Relaxed surfaces of Ba3Nb8O13H (Cmmm)

Miller indices refer to the conventional cell with roughly a = 5.9 Å, b = 38.0 Å, c = 5.9 Å. A slab's termination, or an adsorbate's site, needn't be the most stable one. Unless it was free, the lattice is the bulk crystal's, which may come from another functional.

A (010) slab (6 Ba, 2 H, 16 Nb and 26 O atoms), relaxed in r2SCAN:
50
Lattice="5.932 0 0 0 5.9307 0 0 0 32.3116" pbc="T T F"
O 2.966 0 7.934
O 0 2.965 7.938
Ba 0 0 8.076
Ba 2.966 2.965 8.077
O 1.482 1.484 9.909
O 4.45 1.484 9.909
O 1.482 4.447 9.909
O 4.45 4.447 9.909
Nb 2.966 0 9.966
Nb 0 2.965 9.986
O 0 0 12.034
H 2.966 0 12.04
Nb 1.479 1.487 12.046
Nb 4.453 1.487 12.046
O 2.966 2.965 12.034
Nb 1.479 4.444 12.046
Nb 4.453 4.444 12.046
Nb 2.966 0 14.086
Nb 0 2.965 14.068
O 1.482 1.484 14.156
O 4.45 1.484 14.156
O 1.482 4.447 14.156
O 4.45 4.447 14.156
Ba 0 0 16.156
O 2.966 0 16.156
O 0 2.965 16.156
Ba 2.966 2.965 16.156
Nb 2.966 0 18.225
O 1.482 1.484 18.156
O 4.45 1.484 18.156
Nb 0 2.965 18.243
O 1.482 4.447 18.156
O 4.45 4.447 18.156
O 0 0 20.278
H 2.966 0 20.271
Nb 1.479 1.487 20.266
Nb 4.453 1.487 20.266
O 2.966 2.965 20.278
Nb 1.479 4.444 20.266
Nb 4.453 4.444 20.266
Nb 2.966 0 22.346
Nb 0 2.965 22.325
O 1.482 1.484 22.402
O 4.45 1.484 22.402
O 1.482 4.447 22.402
O 4.45 4.447 22.402
Ba 0 0 24.235
Ba 2.966 2.965 24.235
O 2.966 0 24.377
O 0 2.965 24.373
